Relaxed crystal structures

NiIr4Ga3 (I4/mmm), relaxed in r2SCAN:
{"group": "I4/mmm", "cell": {"a": 4.25, "c": 11.977}, "sites": [["Ni", "2a", 0, 0, 0], ["Ir", "8g", 0, 0.5, 0.125], ["Ga", "2b", 0, 0, 0.5], ["Ga", "4e", 0, 0, 0.2465]]}

W4NiIr3 (Amm2), relaxed in r2SCAN:
{"group": "Amm2", "cell": {"a": 4.413, "b": 5.459, "c": 9.608}, "sites": [["Ni", "2a", 0, 0, 0], ["Ir", "2a", 0, 0, 0.4948], ["W", "4d", 0, 0.2483, 0.2494], ["Ir", "2b", 0.5, 0, 0.1656], ["Ir", "2b", 0.5, 0, 0.6711], ["W", "4e", 0.5, 0.2498, 0.4219]]}
